Relaxed surfaces of PrRhNiAs2 (P4/nmm)

Miller indices refer to the conventional cell with roughly a = 4.2 Å, c = 9.7 Å. A slab's termination, or an adsorbate's site, needn't be the most stable one. Unless it was free, the lattice is the bulk crystal's, which may come from another functional.

A (100) slab (24 As, 12 Ni, 12 Pr and 12 Rh atoms), relaxed in r2SCAN:
60
Lattice="8.4704 0 0 -4.2352 9.6823 0 0 0 26.1478" pbc="T T F"
As -1.129 4.793 7.475
As 3.106 4.793 7.475
As -3.247 8.425 7.75
As 0.988 8.425 7.75
Ni 0.988 5.861 7.824
Ni 5.223 5.861 7.824
Pr 0.988 2.487 7.875
Pr 5.223 2.487 7.875
Rh -1.129 9.559 8.147
Rh 3.106 9.559 8.147
Ni -1.129 3.776 9.769
Ni 3.106 3.776 9.769
Pr -1.13 7.135 9.803
Pr 3.106 7.135 9.803
As 0.988 4.821 9.857
As 5.223 4.821 9.857
Rh 0.988 0.04 10.012
Rh 5.223 0.04 10.012
As 3.106 1.405 9.988
As 7.341 1.405 9.988
As -1.129 4.834 11.955
As 3.106 4.834 11.955
Ni 0.988 5.916 12.019
Ni 5.223 5.916 12.019
As -3.247 8.284 12.002
As 0.988 8.284 12.002
Rh 3.106 0.012 12.065
Rh 7.341 0.012 12.065
Pr 0.989 2.529 12.059
Pr 5.224 2.529 12.059
As 3.106 1.398 14.146
As 7.341 1.398 14.146
Ni -1.129 3.766 14.128
Ni 3.106 3.766 14.128
Pr -1.13 7.153 14.089
Pr 3.105 7.153 14.089
Rh -3.247 9.671 14.083
Rh 0.988 9.671 14.083
As 0.988 4.849 14.193
As 5.224 4.849 14.193
Rh -1.129 9.643 16.136
Rh 3.106 9.643 16.136
As -3.247 8.277 16.16
As 0.988 8.277 16.16
Pr 0.989 2.547 16.345
Pr 5.224 2.547 16.345
As -1.129 4.861 16.291
As 3.106 4.861 16.291
Ni 0.988 5.906 16.379
Ni 5.224 5.906 16.379
Rh 0.988 0.124 18.001
Rh 5.224 0.124 18.001
Ni -1.129 3.821 18.323
Ni 3.106 3.821 18.323
Pr -1.129 7.195 18.273
Pr 3.106 7.195 18.273
As 3.106 1.257 18.398
As 7.341 1.257 18.398
As 0.988 4.889 18.672
As 5.224 4.889 18.672

A (101) slab (24 As, 12 Ni, 12 Pr and 12 Rh atoms), relaxed in r2SCAN:
60
Lattice="8.4704 0 0 0.0282 10.568 0 0 0 27.1488" pbc="T T F"
Pr 0.989 0.336 8.028
Pr 5.225 0.336 8.028
As 3.111 2.515 8.437
As 7.346 2.515 8.437
As 3.13 8.943 9.069
As 7.365 8.943 9.069
Ni 0.995 3.305 9.197
Ni 5.23 3.305 9.197
Rh 1.01 7.738 9.206
Rh 5.246 7.738 9.206
As 1.003 5.498 10.114
As 5.238 5.498 10.114
Ni 3.108 0.639 10.156
Ni 7.343 0.639 10.156
As 0.992 1.537 10.709
As 5.227 1.537 10.709
Rh 3.123 6.659 10.754
Rh 7.358 6.659 10.754
Pr 3.115 3.63 11.521
Pr 7.35 3.63 11.521
Pr 1.013 9.085 11.65
Pr 5.248 9.085 11.65
As 3.108 0.65 12.575
As 7.343 0.65 12.575
Rh 1.004 5.876 12.617
Rh 5.24 5.876 12.617
Ni 0.992 1.628 13.09
Ni 5.227 1.628 13.09
As 3.124 7.138 13.158
As 7.359 7.138 13.158
As 0.998 3.815 13.991
As 5.234 3.815 13.991
Ni 3.131 9.325 14.059
Ni 7.366 9.325 14.059
Rh 3.118 5.077 14.531
Rh 7.353 5.077 14.531
As 1.015 10.303 14.574
As 5.25 10.303 14.574
Pr 3.11 1.868 15.499
Pr 7.345 1.868 15.499
Pr 1.007 7.322 15.628
Pr 5.243 7.322 15.628
Rh 0.999 4.294 16.394
Rh 5.235 4.294 16.394
As 3.131 9.416 16.44
As 7.366 9.416 16.44
As 3.12 5.454 17.035
As 7.355 5.454 17.035
Ni 1.014 10.313 16.993
Ni 5.249 10.313 16.993
Rh 3.112 3.215 17.942
Rh 7.347 3.215 17.942
Ni 3.128 7.648 17.952
Ni 7.363 7.648 17.952
As 0.993 2.009 18.08
As 5.228 2.009 18.08
As 1.011 8.438 18.711
As 5.247 8.438 18.711
Pr 3.105 0.049 19.12
Pr 7.34 0.049 19.12

A (111) slab (16 As, 8 Ni, 8 Pr and 8 Rh atoms), relaxed in r2SCAN:
40
Lattice="5.9695 0 0 -2.9848 10.1378 0 0 0 27.0388" pbc="T T F"
As 0.035 3.214 7.911
As 1.484 9.598 8.28
Pr 1.514 0.575 8.536
Ni 4.55 1.686 8.881
Rh 0.088 7.995 9.483
Rh 2.896 8.015 9.482
Ni 1.44 3.969 9.587
Pr -1.482 5.152 9.823
As 1.501 6.16 10.288
As 2.994 2.47 10.416
As 0 2.417 10.571
As -1.486 8.787 11.101
Pr 1.488 9.88 11.466
Ni 1.549 0.974 11.667
Rh 0 7.005 12.16
Rh 2.986 7.019 12.163
Ni 4.422 2.977 12.281
Pr 1.496 4.163 12.762
As -1.496 5.226 13.052
As 0.014 1.513 13.496
As 2.971 1.5 13.543
As 1.496 7.925 13.987
Pr -1.496 8.988 14.277
Ni 4.533 0.036 14.758
Rh 0 6.146 14.879
Rh 2.983 6.133 14.876
Ni 1.436 2.039 15.372
Pr 4.482 3.271 15.573
As 1.486 4.364 15.938
As 2.985 0.597 16.468
As -0.009 0.544 16.622
As -1.501 6.991 16.751
Pr 1.482 7.999 17.216
Ni -1.44 9.182 17.451
Rh 3.074 5.136 17.557
Rh -0.088 5.156 17.555
Ni 4.405 1.328 18.158
Pr 1.471 2.438 18.503
As 4.485 3.553 18.759
As -0.035 9.937 19.128

A (103) slab (32 As, 16 Ni, 16 Pr and 16 Rh atoms), relaxed in r2SCAN:
80
Lattice="8.4704 0 0 0.0846 15.9742 0 0 0 24.5445" pbc="T T F"
As 3.163 2.354 7.578
As 7.398 2.354 7.578
Ni 3.14 0.058 8.14
Ni 7.376 0.058 8.14
As 1.062 7.471 8.21
As 5.298 7.471 8.21
Rh 1.075 9.861 8.341
Rh 5.31 9.861 8.341
Pr 3.173 5.222 8.471
Pr 7.408 5.222 8.471
Ni 1.046 2.836 8.603
Ni 5.282 2.836 8.603
Pr 1.088 13.203 8.599
Pr 5.323 13.203 8.599
As 1.023 0.485 8.775
As 5.258 0.485 8.775
As 3.195 10.97 8.762
As 7.43 10.97 8.762
Rh 3.183 8.204 9.262
Rh 7.418 8.204 9.262
As 3.215 14.744 10.146
As 7.45 14.744 10.146
As 1.047 4.178 10.486
As 5.283 4.178 10.486
Rh 1.061 6.657 10.541
Rh 5.296 6.657 10.541
Pr 3.152 1.86 10.782
Pr 7.387 1.86 10.782
Ni 3.205 12.376 10.758
Ni 7.44 12.376 10.758
Ni 1.1 15.415 11.004
Ni 5.336 15.415 11.004
Pr 1.075 9.907 11.165
Pr 5.31 9.907 11.165
As 3.18 7.51 11.625
As 7.415 7.51 11.625
As 1.09 13.05 11.623
As 5.325 13.05 11.623
Rh 3.167 4.995 11.685
Rh 7.402 4.995 11.685
As 1.027 0.859 12.92
As 5.262 0.859 12.92
Rh 1.04 3.374 12.86
Rh 5.275 3.374 12.86
As 3.202 11.293 12.921
As 7.437 11.293 12.921
Pr 3.217 14.436 13.379
Pr 7.452 14.436 13.379
Ni 3.191 8.928 13.541
Ni 7.426 8.928 13.541
Pr 1.055 6.509 13.763
Pr 5.29 6.509 13.763
Ni 1.087 11.967 13.787
Ni 5.322 11.967 13.787
Rh 3.146 1.712 14.004
Rh 7.382 1.712 14.004
As 3.16 4.191 14.059
As 7.395 4.191 14.059
As 1.077 9.599 14.398
As 5.312 9.599 14.398
Rh 1.024 0.165 15.283
Rh 5.259 0.165 15.283
As 3.184 7.883 15.77
As 7.419 7.883 15.77
As 1.097 13.373 15.782
As 5.332 13.373 15.782
Ni 3.161 5.533 15.942
Ni 7.396 5.533 15.942
Pr 3.204 11.14 15.945
Pr 7.439 11.14 15.945
Pr 1.034 3.146 16.074
Pr 5.269 3.146 16.074
Rh 3.217 14.482 16.203
Rh 7.452 14.482 16.203
As 3.145 0.898 16.335
As 7.38 0.898 16.335
Ni 1.067 8.31 16.405
Ni 5.302 8.31 16.405
As 1.044 6.015 16.966
As 5.279 6.015 16.966

A (102) slab (32 As, 16 Ni, 16 Pr and 16 Rh atoms), relaxed in r2SCAN:
80
Lattice="8.4704 0 0 -4.1788 12.8644 0 0 0 28.1552" pbc="T T F"
Ni 3.139 0.96 7.97
Ni 7.374 0.96 7.97
As 1.021 1.711 8.19
As 5.256 1.711 8.19
Pr -3.182 11.315 8.671
Pr 1.053 11.315 8.671
Rh 1.04 7.931 8.978
Rh 5.275 7.931 8.978
As -1.075 9.062 9.278
As 3.16 9.062 9.278
As 1.031 5.574 9.361
As 5.266 5.574 9.361
Pr 3.138 3.336 9.972
Pr 7.373 3.336 9.972
As 3.119 0.178 10.065
As 7.355 0.178 10.065
Rh -1.084 6.462 10.224
Rh 3.151 6.462 10.224
Ni 1.005 1.036 10.641
Ni 5.24 1.036 10.641
Ni -1.066 10.818 10.945
Ni 3.169 10.818 10.945
As -3.182 11.668 11.65
As 1.054 11.668 11.65
Rh 1.029 5.154 11.794
Rh 5.264 5.154 11.794
Pr 1.041 8.489 11.762
Pr 5.276 8.489 11.762
As 1.015 2.742 12.313
As 5.251 2.742 12.313
As -1.087 6.212 12.659
As 3.148 6.212 12.659
Pr 3.123 0.542 13.159
Pr 7.358 0.542 13.159
Rh -1.098 3.79 13.327
Rh 3.137 3.79 13.327
As -1.069 10.234 13.262
As 3.166 10.234 13.262
Ni -3.185 11.067 13.964
Ni 1.051 11.067 13.964
Ni -1.079 8.006 14.191
Ni 3.156 8.006 14.191
Rh 1.013 2.419 14.828
Rh 5.249 2.419 14.828
As 1.041 8.839 14.893
As 5.276 8.839 14.893
Pr 1.028 5.667 14.996
Pr 5.263 5.667 14.996
As -3.176 12.861 15.496
As 1.059 12.861 15.496
As -1.1 3.467 15.842
As 3.135 3.467 15.842
Rh 3.122 1.055 16.361
Rh 7.357 1.055 16.361
Pr -1.069 10.585 16.393
Pr 3.166 10.585 16.393
As -1.082 7.405 16.505
As 3.153 7.405 16.505
Ni 1.038 8.256 17.21
Ni 5.273 8.256 17.21
Ni -1.09 5.173 17.514
Ni 3.146 5.173 17.514
Rh -3.179 12.611 17.932
Rh 1.056 12.611 17.932
As 1.031 6.032 18.091
As 5.266 6.032 18.091
Pr 1.012 2.874 18.183
Pr 5.248 2.874 18.183
As 3.12 0.635 18.794
As 7.355 0.635 18.794
As -3.188 10.011 18.878
As 1.047 10.011 18.878
Rh -1.068 11.143 19.178
Rh 3.167 11.143 19.178
Pr -1.081 7.758 19.484
Pr 3.154 7.758 19.484
As -1.105 4.498 19.965
As 3.13 4.498 19.965
Ni 1.011 5.249 20.185
Ni 5.247 5.249 20.185

A (113) slab (24 As, 12 Ni, 12 Pr and 12 Rh atoms), relaxed in r2SCAN with the first 22 atoms held:
60
Lattice="5.9695 0 0 -2.9848 13.2288 0 0 0 28.318" pbc="T T F"
Pr 1.492 3.22 11.741
As -1.492 8.099 12.178
Rh 0 6.063 12.335
Rh 2.985 6.063 12.335
As 4.477 4.026 12.492
Pr 1.492 8.905 12.929
Ni 1.492 0.248 13.08
As 0 11.654 13.435
As 2.985 11.654 13.435
Ni -1.492 9.83 13.79
Pr 4.477 1.173 13.941
As 1.492 6.052 14.378
Rh 0 4.015 14.534
Rh 2.985 4.015 14.534
As 1.492 1.979 14.691
Pr -1.492 6.858 15.128
Ni 1.492 11.43 15.279
As 0 9.606 15.634
As 2.985 9.606 15.634
Ni 1.492 7.783 15.989
Pr -1.492 12.354 16.14
As 4.477 4.004 16.577
As -1.492 12.073 7.852
Rh -0.085 10.149 8.223
Rh 3.069 10.15 8.223
As -1.493 8.212 8.303
Pr 1.492 13.071 8.589
As -0.036 2.543 8.728
As 3.021 2.542 8.728
Ni 1.493 4.19 9.031
Ni 1.492 0.747 9.318
Pr 4.477 5.206 9.585
As 1.492 10.124 10.014
Rh 0.024 8.042 10.232
Rh 2.961 8.043 10.232
As 1.492 6.038 10.283
Ni 4.478 2.331 10.72
Pr -1.493 11.002 10.783
As -0.003 0.535 11.18
As 2.988 0.535 11.18
Ni 1.492 11.908 11.566
Rh -0.017 2 16.661
Rh 3.002 2 16.661
As 1.492 13.183 16.888
Pr 1.493 4.793 17.318
Ni -1.492 9.324 17.471
As 0.001 7.48 17.859
As 2.984 7.481 17.859
Pr 1.492 10.308 18.271
Ni 4.477 5.663 18.379
As 1.492 1.922 18.725
Rh -2.869 13.112 18.666
Rh -0.116 13.112 18.666
As -1.493 11.075 19.213
Pr 4.477 2.677 19.389
Ni 1.493 6.983 19.572
Ni 1.492 3.778 19.994
Pr -1.492 8.083 20.327
As -0.063 5.387 20.408
As 3.047 5.386 20.408
